Relaxed structures from a DFT study of these cases:
- a Si dangling bond (backed by three N) with added OH near the interface of Si3N4 on the polar faces of GaN
- a Si dangling bond (backed by three N) near the interface of Si3N4 on the polar faces of GaN

They can include metastable forms and reference structures, such as a clean host or a free molecule. Learned potentials proposed many of the starting structures, and made any amorphous part.

A periodic cell (Ga75H21N146OSi50), relaxed in r2SCAN:
293
Lattice="11.4786 0 0 -0.4415 11.4701 0 -0.2932 -0.2245 23.9293" pbc="T T T"
H 7.258 10.274 0.027
N 10.161 1.234 0.444
N 0.035 6.628 0.543
N 9.18 4.406 0.688
N 1.686 0.431 0.842
N 6.993 1.96 0.797
N 3.837 2.711 0.838
N 0.762 3.569 0.834
N 6.136 4.96 0.786
N 3.073 5.785 0.848
N 2.17 8.859 0.835
N 10.539 9.634 0.784
N 4.302 11.091 0.781
N 8.301 7.354 0.933
N 5.27 8.093 0.947
N 7.423 10.399 1.015
Ga 8.737 2.497 1.252
Ga 10.133 7.839 1.347
Ga 9.235 10.973 1.318
Ga 6.531 0.266 1.443
Ga 0.404 1.68 1.358
Ga 5.692 3.157 1.422
Ga 10.949 4.875 1.418
Ga 4.766 6.267 1.433
Ga 1.789 7.029 1.363
Ga 0.841 10.182 1.388
Ga 3.372 0.899 1.457
Ga 2.588 4.093 1.456
Ga 7.846 5.558 1.47
Ga 3.918 9.345 1.505
Ga 7.006 8.616 1.584
N 0.357 1.742 3.336
N 8.796 2.504 3.27
N 10.967 4.832 3.338
N 1.696 7.088 3.349
N 10.107 7.846 3.311
N 9.222 10.939 3.299
N 6.534 0.194 3.4
N 3.474 0.948 3.406
N 5.654 3.256 3.377
N 2.572 4.006 3.4
N 7.875 5.549 3.388
N 4.815 6.313 3.399
N 3.908 9.367 3.423
N 0.815 10.123 3.362
N 7.009 8.613 3.484
Ga 1.681 0.45 3.988
Ga 10.093 1.238 3.992
Ga 7.014 1.992 3.963
Ga 3.898 2.735 4.029
Ga 0.805 3.51 3.995
Ga 9.212 4.266 3.985
Ga 6.103 5.026 4.028
Ga 3.024 5.806 3.99
Ga -0.05 6.602 4.015
Ga 8.356 7.333 4.025
Ga 2.121 8.862 4.024
Ga 10.531 9.646 3.976
Ga 7.459 10.43 4.013
Ga 5.23 8.084 4.064
Ga 4.345 11.159 4.06
N 7.008 1.986 5.933
N 9.216 4.274 5.935
N 10.528 9.647 5.936
N 1.687 0.457 5.961
N 10.094 1.224 5.956
N 3.901 2.744 5.979
N 0.81 3.511 5.951
N 6.116 5.031 5.967
N 3.021 5.805 5.952
N -0.065 6.583 5.962
N 8.346 7.343 5.964
N 5.227 8.096 5.997
N 2.129 8.875 5.972
N 7.455 10.416 5.964
N 4.344 11.161 6.003
Ga 6.56 0.209 6.603
Ga 3.445 0.966 6.623
Ga 0.38 1.732 6.624
Ga 8.764 2.492 6.588
Ga 5.673 3.242 6.594
Ga 2.576 4.023 6.603
Ga 10.981 4.788 6.591
Ga 7.886 5.551 6.568
Ga 4.784 6.299 6.603
Ga 1.712 7.086 6.596
Ga 10.105 7.878 6.604
Ga 7.005 8.625 6.579
Ga 3.894 9.371 6.614
Ga 0.808 10.151 6.622
Ga 9.217 10.912 6.612
N 8.759 2.497 8.54
N 5.667 3.236 8.545
N 10.993 4.791 8.543
N 7.881 5.565 8.503
N 4.789 6.288 8.548
N 1.717 7.089 8.537
N 6.997 8.628 8.522
N 6.548 0.195 8.563
N 3.445 0.967 8.577
N 0.389 1.728 8.597
N 2.577 4.019 8.56
N 10.111 7.905 8.552
N 3.892 9.357 8.552
N 0.817 10.149 8.593
N 9.216 10.91 8.572
Ga 9.206 4.301 9.13
Ga -0.054 6.601 9.14
Ga 8.335 7.354 9.122
Ga 5.235 8.083 9.141
Ga 10.087 1.228 9.197
Ga 6.994 1.979 9.19
Ga 3.897 2.751 9.218
Ga 0.833 3.514 9.243
Ga 6.129 5.017 9.158
Ga 3.013 5.801 9.2
Ga 2.134 8.86 9.223
Ga 7.444 10.398 9.189
Ga 4.318 11.142 9.177
Ga 1.707 0.443 9.285
Ga 10.546 9.68 9.286
N 8.346 7.377 11.036
N 10.064 1.243 11.136
N 9.199 4.341 11.053
N 6.142 4.985 11.109
N 3.005 5.802 11.144
N -0.059 6.635 11.059
N 5.246 8.047 11.076
N 4.277 11.094 11.112
N 6.994 1.961 11.157
N 3.896 2.757 11.171
N 0.827 3.527 11.24
N 2.146 8.833 11.18
N 7.43 10.395 11.157
N 1.718 0.429 11.267
N 10.555 9.743 11.318
Ga 6.476 0.155 11.714
Ga 8.774 2.565 11.699
Ga 10.961 4.868 11.655
Ga 7.872 5.623 11.716
Ga 4.797 6.252 11.704
Ga 10.093 7.898 11.732
Ga 6.999 8.587 11.703
Ga 3.932 9.283 11.75
Ga 5.668 3.218 11.775
Ga 1.676 7.051 11.816
Ga 3.49 0.965 11.864
Ga 0.351 1.711 11.854
Ga 2.603 4.052 11.922
Ga 9.127 11 11.869
Ga 0.929 10.104 12.01
H 3.767 1.12 13.445
H 0.206 1.518 13.39
N 6.101 -0.01 13.545
N 8.946 2.949 13.55
N 10.794 5.199 13.587
N 8.082 5.774 13.633
N 5.011 6.099 13.6
N 9.998 7.819 13.63
N 6.984 8.28 13.592
N 1.402 7.123 13.738
N 4.059 8.678 13.741
N 2.95 4.269 13.795
N 9.025 -0.01 13.931
N 5.578 3.131 13.862
H -0.015 4.533 14.005
N 1.565 9.812 13.957
H 6.55 3.379 14.086
Si 9.15 4.571 14.082
Si 8.402 7.418 14.148
H 4.264 9.616 14.123
Si 5.496 7.607 14.192
Si -0.217 6.835 14.265
H 0.44 2.651 14.45
Si 4.556 4.643 14.352
Si 2.383 8.333 14.478
H 9.322 10.962 14.481
Si 5.594 1.323 14.571
Si 6.958 11.169 14.615
Si 8.833 1.71 14.709
N 0.547 3.391 15.149
N 7.253 1.369 15.274
Si 2.171 3.896 15.261
Si 0.891 10.591 15.251
N 1.516 0.799 15.501
N 9.202 4.324 15.749
N 10.666 10.637 15.679
N 3.364 2.729 15.843
N 4.654 0.451 15.901
N 10.093 1.83 15.909
N 5.695 7.644 15.903
N 8.471 7.855 15.855
N 6.589 10.17 15.924
N -0.386 6.786 16.015
N 4.708 4.822 16.083
Si 10.611 3.453 16.174
N 2.801 8.037 16.165
Si -0.106 0.798 16.28
Si 3.017 1.167 16.275
H 9.044 5.114 16.361
N 1.948 5.248 16.385
Si 7.04 8.585 16.439
Si 9.807 7.581 16.898
Si 4.373 7.922 16.893
N 1.288 10.024 16.893
Si 5.271 10.86 16.917
Si 4.534 3.332 16.979
H 6.42 2.057 17.067
Si 3.442 5.383 17.19
Si 0.5 5.744 17.151
Si -0.363 10.192 17.3
N 4.247 9.571 17.523
N 11.073 4.201 17.614
Si 2.51 9.162 17.599
N 5.692 2.355 17.722
H 6.819 6.043 17.831
N 2.588 1.341 17.923
N 10.308 8.908 17.944
N -0.145 0.312 18.003
N 9.403 6.428 18.088
N 4.058 6.688 18.085
N 7.094 8.767 18.148
N 6.855 0.117 18.172
N 3.482 3.993 18.189
H 2.046 0.598 18.337
N 0.615 6.731 18.592
H 8.729 2.134 18.672
Si 7.931 5.989 18.793
Si 2.668 2.719 18.93
Si 7.375 10.358 18.879
N 9.64 2.2 19.12
Si 10.058 3.88 19.053
Si 5.915 1.27 19.155
N 8.354 4.425 19.345
N 2.104 8.844 19.333
Si 10.361 0.679 19.418
Si 10.571 6.504 19.374
N 8.982 10.666 19.503
Si 10.111 9.289 19.647
Si 6.505 8.125 19.71
Si 4.291 6.271 19.799
Si 1.613 7.26 19.943
N 4.978 -0.076 19.951
N 1.299 3.018 19.966
N 3.816 2.286 20.11
N 5.425 4.874 20.119
N 10.928 4.968 20.078
N 7.497 6.86 20.242
N 4.89 7.932 20.228
N 2.584 5.861 20.291
N 9.902 7.762 20.32
N 6.644 9.751 20.316
N 6.409 2.468 20.378
Si 7.096 4.052 20.432
N 2.141 0.31 20.507
Si 1.123 4.643 20.612
N -0.029 9.881 20.604
Si 1.717 10.054 20.584
Si 4.896 3.354 20.746
Si 3.775 0.728 20.792
Si 4.783 9.725 20.796
N 10.985 0.932 21.137
Si 1.127 1.587 21.055
H -0.388 10.693 21.121
Si 8.691 7.37 21.471
H 0.169 8.225 21.524
N 0.708 7.359 21.565
N 3.136 9.859 21.675
Si 7.259 10.09 21.917
N 8.359 0.282 22.148
N 7.327 4.351 22.184
N 0.774 4.823 22.322
N 8.214 8.749 22.321
N 4.509 3.61 22.409
N 9.543 6.024 22.365
N 5.529 10.137 22.402
H 7.557 0.821 22.496
N 4.069 0.921 22.471
Si 9.797 1.257 22.499
N 1.667 2.291 22.539
N 10.103 3.035 22.518
H 4.285 6.245 22.532
Si -0.165 6.232 22.649
O 5.251 6.223 22.61
Si 8.951 4.404 22.842
Si 3.42 2.385 23.047
Si 0.371 3.347 23.041
Si 5.756 4.692 22.974
Si 4.049 10.811 22.958
H 1.936 8.64 23.742
H 10.172 9.395 23.692
H 7.941 7.284 23.852
H 5.051 7.876 23.858

A periodic cell (Ga75H21N146OSi50, charge +1, net moment 1 μB), relaxed in r2SCAN:
293
Lattice="11.4786 0 0 -0.4415 11.4701 0 -0.2932 -0.2245 23.9293" pbc="T T T"
H 7.23 10.3 0.019
N 10.153 1.235 0.442
N 0.025 6.632 0.543
N 9.182 4.404 0.683
N 1.679 0.44 0.832
N 6.986 1.967 0.792
N 3.834 2.718 0.831
N 0.756 3.567 0.835
N 6.13 4.968 0.769
N 2.162 8.869 0.825
N 10.529 9.639 0.776
N 4.297 11.098 0.778
N 8.287 7.357 0.925
N 5.248 8.109 0.941
N 3.044 5.781 1.031
N 7.41 10.408 1.006
Ga 8.731 2.496 1.253
Ga 10.109 7.85 1.343
Ga 9.222 10.976 1.314
Ga 6.525 0.276 1.45
Ga 0.384 1.67 1.36
Ga 5.691 3.165 1.418
Ga 10.937 4.872 1.423
Ga 4.842 6.291 1.426
Ga 1.704 7.098 1.4
Ga 0.823 10.197 1.383
Ga 3.367 0.895 1.451
Ga 2.546 3.991 1.495
Ga 7.852 5.56 1.464
Ga 3.905 9.362 1.508
Ga 6.999 8.628 1.571
N 0.349 1.743 3.334
N 8.789 2.505 3.267
N 10.96 4.833 3.338
N 1.69 7.086 3.349
N 10.099 7.847 3.304
N 9.213 10.939 3.293
N 6.525 0.198 3.4
N 3.465 0.952 3.399
N 5.646 3.259 3.37
N 2.563 4.01 3.409
N 7.865 5.55 3.38
N 4.794 6.311 3.375
N 3.896 9.371 3.421
N 0.806 10.124 3.354
N 6.996 8.614 3.471
Ga 1.674 0.452 3.993
Ga 10.083 1.236 3.995
Ga 7.009 1.994 3.967
Ga 3.902 2.728 4.04
Ga 0.783 3.507 4.01
Ga 9.2 4.265 3.989
Ga 6.099 5.022 4.027
Ga 3.015 5.807 4.017
Ga -0.072 6.6 4.023
Ga 8.344 7.336 4.024
Ga 2.114 8.877 4.034
Ga 10.521 9.65 3.978
Ga 7.45 10.431 4.014
Ga 5.22 8.094 4.061
Ga 4.338 11.166 4.065
N 7.001 1.989 5.932
N 9.209 4.275 5.933
N 10.522 9.648 5.933
N 1.681 0.457 5.959
N 10.087 1.224 5.954
N 3.893 2.745 5.979
N 0.804 3.511 5.954
N 6.106 5.035 5.96
N 3.014 5.806 5.956
N -0.071 6.584 5.96
N 8.338 7.344 5.959
N 5.218 8.093 5.987
N 2.121 8.874 5.971
N 7.447 10.416 5.96
N 4.336 11.162 6.001
Ga 6.554 0.21 6.607
Ga 3.438 0.965 6.63
Ga 0.372 1.73 6.631
Ga 8.757 2.492 6.592
Ga 5.668 3.244 6.6
Ga 2.569 4.021 6.615
Ga 10.972 4.789 6.598
Ga 7.879 5.554 6.57
Ga 4.78 6.301 6.613
Ga 1.702 7.088 6.607
Ga 10.096 7.881 6.608
Ga 6.999 8.626 6.581
Ga 3.888 9.372 6.618
Ga 0.799 10.153 6.629
Ga 9.21 10.912 6.616
N 8.754 2.497 8.54
N 5.662 3.237 8.544
N 10.988 4.791 8.543
N 7.875 5.565 8.501
N 4.783 6.288 8.55
N 1.712 7.089 8.539
N 6.991 8.627 8.52
N 6.543 0.195 8.563
N 3.44 0.967 8.579
N 0.384 1.728 8.598
N 2.572 4.019 8.563
N 10.105 7.905 8.551
N 3.887 9.356 8.551
N 0.812 10.149 8.594
N 9.21 10.909 8.571
Ga 9.2 4.3 9.134
Ga -0.06 6.601 9.146
Ga 8.33 7.354 9.126
Ga 5.23 8.084 9.147
Ga 10.081 1.227 9.201
Ga 6.989 1.979 9.194
Ga 3.893 2.75 9.224
Ga 0.827 3.513 9.25
Ga 6.125 5.017 9.164
Ga 3.008 5.8 9.207
Ga 2.129 8.86 9.229
Ga 7.44 10.397 9.192
Ga 4.313 11.142 9.181
Ga 1.702 0.443 9.291
Ga 10.541 9.68 9.291
N 8.342 7.376 11.037
N 10.061 1.242 11.138
N 9.195 4.339 11.055
N 6.139 4.984 11.11
N 3.002 5.801 11.147
N -0.062 6.633 11.061
N 5.243 8.046 11.079
N 4.274 11.093 11.114
N 6.991 1.96 11.158
N 3.893 2.756 11.174
N 0.824 3.526 11.242
N 2.143 8.832 11.182
N 7.427 10.393 11.157
N 1.715 0.428 11.27
N 10.552 9.742 11.319
Ga 6.474 0.153 11.716
Ga 8.771 2.563 11.703
Ga 10.957 4.867 11.659
Ga 7.869 5.622 11.72
Ga 4.794 6.25 11.707
Ga 10.09 7.897 11.735
Ga 6.997 8.586 11.706
Ga 5.666 3.216 11.778
Ga 1.673 7.05 11.819
Ga 3.93 9.282 11.754
Ga 3.488 0.963 11.868
Ga 0.347 1.71 11.859
Ga 2.6 4.05 11.926
Ga 9.124 10.999 11.872
Ga 0.926 10.103 12.013
H 3.772 1.119 13.449
H 0.204 1.516 13.395
N 6.101 -0.016 13.546
N 8.946 2.946 13.555
N 10.793 5.196 13.59
N 8.081 5.771 13.635
N 5.01 6.096 13.601
N 9.998 7.817 13.632
N 6.984 8.278 13.595
N 1.402 7.122 13.741
N 4.059 8.676 13.743
N 2.951 4.264 13.799
N 9.026 -0.013 13.934
N 5.579 3.127 13.864
H -0.015 4.531 14.007
N 1.567 9.812 13.959
H 6.551 3.375 14.087
Si 9.149 4.568 14.086
Si 8.402 7.414 14.149
H 4.266 9.614 14.124
Si 5.496 7.603 14.192
Si -0.217 6.833 14.266
Si 4.558 4.64 14.352
H 0.439 2.651 14.454
Si 2.383 8.333 14.478
H 9.323 10.958 14.482
Si 5.593 1.318 14.57
Si 6.959 11.165 14.615
Si 8.832 1.707 14.713
N 0.548 3.389 15.155
N 7.251 1.363 15.278
Si 2.173 3.892 15.263
Si 0.894 10.592 15.253
N 1.519 0.8 15.509
N 10.669 10.636 15.68
N 9.203 4.324 15.754
N 4.654 0.445 15.905
N 10.091 1.829 15.917
N 3.367 2.728 15.852
N 5.696 7.637 15.905
N 8.472 7.849 15.858
N 6.59 10.163 15.926
N -0.385 6.783 16.018
N 4.713 4.821 16.084
Si 10.611 3.452 16.178
N 2.805 8.039 16.167
Si -0.105 0.797 16.282
Si 3.02 1.166 16.282
H 9.043 5.115 16.363
N 1.952 5.245 16.391
Si 7.041 8.578 16.435
Si 9.807 7.577 16.899
Si 4.375 7.921 16.892
N 1.291 10.024 16.898
Si 5.272 10.853 16.913
Si 4.541 3.331 16.979
H 6.422 2.048 17.057
Si 3.447 5.381 17.186
Si 0.503 5.745 17.15
Si -0.362 10.189 17.299
N 4.255 9.565 17.538
N 11.076 4.202 17.62
Si 2.514 9.161 17.599
N 5.7 2.35 17.719
N 2.598 1.342 17.934
H 6.812 6.035 17.85
N 10.307 8.906 17.945
N -0.143 0.307 18.008
N 9.401 6.427 18.094
N 4.058 6.688 18.088
N 7.094 8.757 18.15
N 6.863 0.108 18.17
N 3.501 3.997 18.199
H 2.043 0.605 18.341
H 8.771 2.129 18.617
N 0.611 6.737 18.592
Si 7.934 5.978 18.801
Si 2.67 2.726 18.934
Si 7.38 10.351 18.877
Si 5.929 1.261 19.142
N 9.647 2.195 19.131
Si 10.075 3.874 19.059
N 8.366 4.414 19.343
N 2.118 8.841 19.339
Si 10.366 0.673 19.42
Si 10.573 6.504 19.373
N 8.982 10.66 19.512
Si 10.119 9.287 19.646
Si 6.514 8.115 19.703
Si 4.268 6.246 19.786
N 4.982 -0.067 19.95
Si 1.612 7.261 19.939
N 1.293 3.021 19.964
N 3.796 2.307 20.14
N 10.938 4.971 20.091
N 5.435 4.892 20.162
N 2.568 5.847 20.272
N 7.508 6.855 20.255
N 9.913 7.761 20.324
N 4.915 7.88 20.285
N 6.638 9.742 20.314
N 6.397 2.458 20.369
Si 7.126 4.012 20.43
N 2.148 0.312 20.514
Si 1.137 4.648 20.61
N -0.02 9.88 20.603
Si 1.724 10.057 20.582
Si 3.78 0.74 20.793
Si 4.899 3.363 20.754
Si 4.79 9.741 20.802
N 10.993 0.93 21.14
Si 1.133 1.591 21.052
H -0.381 10.69 21.122
Si 8.704 7.375 21.473
H 0.181 8.234 21.528
N 0.717 7.366 21.572
N 3.148 9.869 21.677
H 5.576 6.732 21.838
Si 7.27 10.093 21.912
N 8.365 0.287 22.142
N 7.371 4.279 22.172
N 0.803 4.836 22.341
N 8.221 8.752 22.32
N 4.526 3.648 22.42
N 9.552 6.022 22.368
N 5.539 10.143 22.405
H 7.563 0.826 22.49
N 4.088 0.937 22.472
Si 9.807 1.254 22.493
N 1.681 2.3 22.537
N 10.133 3.035 22.521
Si -0.163 6.239 22.64
O 5.529 6.306 22.709
Si 8.975 4.392 22.835
Si 5.816 4.711 22.946
Si 3.435 2.401 23.033
Si 0.383 3.347 23.037
Si 4.058 10.823 22.956
H 1.926 8.644 23.732
H 10.157 9.399 23.684
H 7.919 7.276 23.843
H 5.017 7.878 23.851

A periodic cell (Ga75H21N146OSi50, charge +2), relaxed in r2SCAN:
293
Lattice="11.4786 0 0 -0.4415 11.4701 0 -0.2932 -0.2245 23.9293" pbc="T T T"
H 7.239 10.28 0.025
N 10.157 1.232 0.443
N 0.03 6.633 0.544
N 9.181 4.405 0.687
N 6.988 1.963 0.804
N 3.838 2.718 0.84
N 0.758 3.57 0.84
N 6.129 4.966 0.777
N 2.163 8.864 0.831
N 10.532 9.638 0.778
N 4.296 11.097 0.783
N 1.679 0.446 0.894
N 3.05 5.778 0.93
N 8.294 7.354 0.933
N 5.249 8.099 0.949
N 7.413 10.4 1.012
Ga 8.733 2.501 1.261
Ga 10.119 7.844 1.35
Ga 9.223 10.971 1.322
Ga 0.374 1.698 1.377
Ga 5.691 3.171 1.427
Ga 10.943 4.879 1.427
Ga 4.777 6.275 1.424
Ga 1.761 7.051 1.384
Ga 0.827 10.17 1.389
Ga 6.531 0.267 1.456
Ga 3.391 0.91 1.469
Ga 2.571 4.062 1.482
Ga 7.843 5.561 1.471
Ga 3.909 9.35 1.512
Ga 6.993 8.615 1.578
N 0.351 1.744 3.341
N 8.791 2.505 3.27
N 10.963 4.834 3.342
N 10.102 7.848 3.309
N 9.215 10.94 3.297
N 6.529 0.197 3.404
N 3.467 0.951 3.41
N 5.65 3.257 3.378
N 2.565 4.006 3.414
N 7.87 5.549 3.387
N 4.805 6.312 3.391
N 1.689 7.092 3.355
N 3.9 9.371 3.426
N 0.81 10.13 3.356
N 7 8.613 3.478
Ga 1.676 0.453 4
Ga 10.082 1.235 3.999
Ga 7.01 1.994 3.972
Ga 3.899 2.736 4.04
Ga 0.794 3.513 4.009
Ga 9.205 4.268 3.99
Ga 6.099 5.028 4.03
Ga 3.02 5.809 4
Ga -0.061 6.604 4.022
Ga 8.348 7.335 4.026
Ga 2.118 8.869 4.031
Ga 10.522 9.648 3.978
Ga 7.452 10.427 4.016
Ga 5.224 8.087 4.063
Ga 4.342 11.159 4.067
N 7.004 1.988 5.937
N 9.212 4.274 5.937
N 10.526 9.648 5.935
N 1.683 0.458 5.965
N 10.09 1.225 5.957
N 3.896 2.744 5.985
N 0.806 3.51 5.959
N 6.11 5.033 5.968
N 3.016 5.806 5.956
N -0.069 6.583 5.965
N 8.341 7.344 5.963
N 5.221 8.095 5.995
N 2.123 8.877 5.974
N 7.45 10.416 5.964
N 4.338 11.163 6.006
Ga 6.557 0.209 6.605
Ga 3.441 0.965 6.629
Ga 0.375 1.731 6.63
Ga 8.76 2.493 6.591
Ga 5.671 3.244 6.598
Ga 2.572 4.025 6.608
Ga 10.975 4.79 6.595
Ga 7.882 5.553 6.568
Ga 4.78 6.301 6.606
Ga 1.706 7.087 6.6
Ga 10.099 7.879 6.604
Ga 7.001 8.625 6.578
Ga 3.89 9.371 6.615
Ga 0.803 10.152 6.627
Ga 9.213 10.912 6.612
N 8.757 2.496 8.543
N 5.663 3.236 8.55
N 10.99 4.79 8.547
N 7.878 5.565 8.504
N 1.714 7.088 8.541
N 6.994 8.626 8.521
N 6.545 0.194 8.565
N 3.442 0.968 8.584
N 0.387 1.728 8.602
N 2.574 4.019 8.566
N 4.785 6.288 8.553
N 10.107 7.905 8.553
N 3.889 9.357 8.554
N 0.815 10.151 8.598
N 9.214 10.91 8.571
Ga 9.202 4.3 9.128
Ga -0.058 6.601 9.139
Ga 8.332 7.355 9.119
Ga 5.233 8.084 9.138
Ga 10.084 1.227 9.197
Ga 6.993 1.977 9.188
Ga 3.895 2.75 9.216
Ga 0.828 3.514 9.243
Ga 6.127 5.018 9.155
Ga 3.01 5.801 9.199
Ga 2.131 8.86 9.221
Ga 7.443 10.396 9.183
Ga 4.316 11.142 9.173
Ga 1.704 0.445 9.288
Ga 10.542 9.68 9.281
N 8.343 7.376 11.037
N 10.065 1.243 11.14
N 9.196 4.339 11.055
N 6.141 4.985 11.111
N -0.062 6.634 11.061
N 5.245 8.045 11.079
N 4.275 11.093 11.113
N 6.993 1.957 11.159
N 3.896 2.756 11.181
N 0.826 3.528 11.247
N 3.005 5.799 11.154
N 2.143 8.831 11.182
N 7.432 10.391 11.152
N 1.721 0.432 11.28
N 10.553 9.742 11.318
Ga 10.956 4.868 11.649
Ga 6.48 0.148 11.702
Ga 8.774 2.562 11.697
Ga 7.872 5.623 11.707
Ga 4.8 6.251 11.695
Ga 10.089 7.898 11.725
Ga 6.999 8.588 11.697
Ga 3.93 9.281 11.74
Ga 5.674 3.217 11.763
Ga 1.671 7.051 11.807
Ga 3.497 0.961 11.86
Ga 0.347 1.712 11.859
Ga 2.602 4.047 11.905
Ga 9.127 10.999 11.86
Ga 0.922 10.104 11.998
H 0.203 1.53 13.4
N 6.105 -0.033 13.536
H 3.827 1.136 13.454
N 8.935 2.949 13.554
N 10.783 5.198 13.586
N 8.073 5.777 13.633
N 5.01 6.094 13.603
N 9.993 7.811 13.628
N 6.979 8.283 13.594
N 1.405 7.107 13.743
N 4.054 8.67 13.743
N 2.966 4.267 13.817
N 9.026 -0.014 13.931
N 5.582 3.127 13.871
H -0.029 4.529 13.998
N 1.554 9.794 13.96
H 6.559 3.362 14.086
Si 9.141 4.568 14.083
Si 8.395 7.42 14.149
H 4.261 9.611 14.117
Si 5.493 7.613 14.192
Si -0.225 6.826 14.266
H 0.439 2.663 14.449
Si 4.59 4.635 14.364
Si 5.588 1.304 14.539
Si 2.384 8.328 14.475
H 9.325 10.958 14.476
Si 6.962 11.157 14.607
Si 8.828 1.703 14.705
N 0.539 3.401 15.155
N 7.243 1.356 15.264
Si 2.148 3.921 15.285
Si 0.883 10.583 15.251
N 1.515 0.793 15.5
N 10.662 10.636 15.681
N 9.193 4.33 15.753
N 4.647 0.46 15.892
N 10.085 1.831 15.912
N 3.334 2.754 15.862
N 5.693 7.637 15.905
N 8.468 7.853 15.857
N 6.582 10.163 15.922
N -0.39 6.786 16.018
N 4.722 4.822 16.093
Si 10.598 3.455 16.177
N 2.805 8.035 16.169
Si -0.115 0.797 16.278
Si 3.014 1.164 16.264
H 9.032 5.122 16.36
N 1.95 5.263 16.403
Si 7.037 8.58 16.437
Si 9.801 7.581 16.901
Si 4.377 7.923 16.895
N 1.283 10.019 16.895
Si 5.273 10.865 16.907
Si 4.547 3.337 16.984
H 6.42 2.045 17.056
Si 3.45 5.391 17.197
Si 0.488 5.752 17.157
Si -0.369 10.192 17.301
N 4.241 9.576 17.519
N 11.072 4.205 17.617
Si 2.504 9.161 17.605
N 5.686 2.335 17.711
N 2.591 1.347 17.918
H 6.809 6.037 17.851
N 10.3 8.909 17.945
N -0.141 0.312 18.006
N 9.398 6.432 18.099
N 4.062 6.694 18.093
N 7.087 8.762 18.149
N 6.851 0.11 18.167
N 3.494 3.993 18.191
H 1.98 0.631 18.289
H 8.756 2.129 18.637
N 0.604 6.743 18.594
Si 7.929 5.979 18.803
Si 2.67 2.719 18.939
Si 7.374 10.356 18.879
Si 5.912 1.256 19.15
N 9.646 2.197 19.125
Si 10.067 3.875 19.057
N 8.364 4.416 19.343
N 2.115 8.839 19.337
Si 10.365 0.678 19.424
Si 10.568 6.508 19.381
N 8.978 10.667 19.504
Si 10.109 9.295 19.645
Si 6.514 8.123 19.706
Si 4.27 6.253 19.799
N 4.978 -0.076 19.95
Si 1.608 7.26 19.944
N 1.303 3.018 19.972
N 3.821 2.294 20.114
N 5.432 4.891 20.148
N 10.942 4.971 20.079
N 2.566 5.846 20.263
N 7.508 6.861 20.257
N 9.901 7.768 20.327
N 4.914 7.889 20.281
N 6.639 9.747 20.317
N 6.401 2.458 20.357
Si 7.133 4.009 20.439
N 2.145 0.314 20.502
Si 1.137 4.646 20.618
N -0.024 9.88 20.598
Si 1.722 10.058 20.581
Si 3.777 0.733 20.796
Si 4.901 3.363 20.756
Si 4.788 9.738 20.81
N 10.99 0.926 21.14
Si 1.129 1.586 21.059
H -0.387 10.688 21.123
Si 8.7 7.374 21.49
H 0.174 8.232 21.526
N 0.702 7.358 21.557
N 3.141 9.874 21.675
H 5.642 6.707 21.827
Si 7.266 10.099 21.919
N 8.36 0.291 22.144
N 7.369 4.272 22.173
N 0.785 4.824 22.329
N 8.219 8.758 22.32
N 4.531 3.641 22.414
N 9.551 6.018 22.363
N 5.533 10.147 22.404
H 7.56 0.828 22.501
N 4.082 0.937 22.471
Si 9.802 1.256 22.505
N 1.676 2.286 22.547
N 10.128 3.032 22.519
Si -0.161 6.233 22.658
O 5.557 6.303 22.701
Si 8.972 4.388 22.843
Si 3.44 2.405 23.049
Si 0.378 3.345 23.048
Si 5.813 4.709 22.965
Si 4.056 10.825 22.966
H 1.936 8.633 23.739
H 10.159 9.396 23.687
H 7.918 7.268 23.852
H 5.013 7.856 23.859
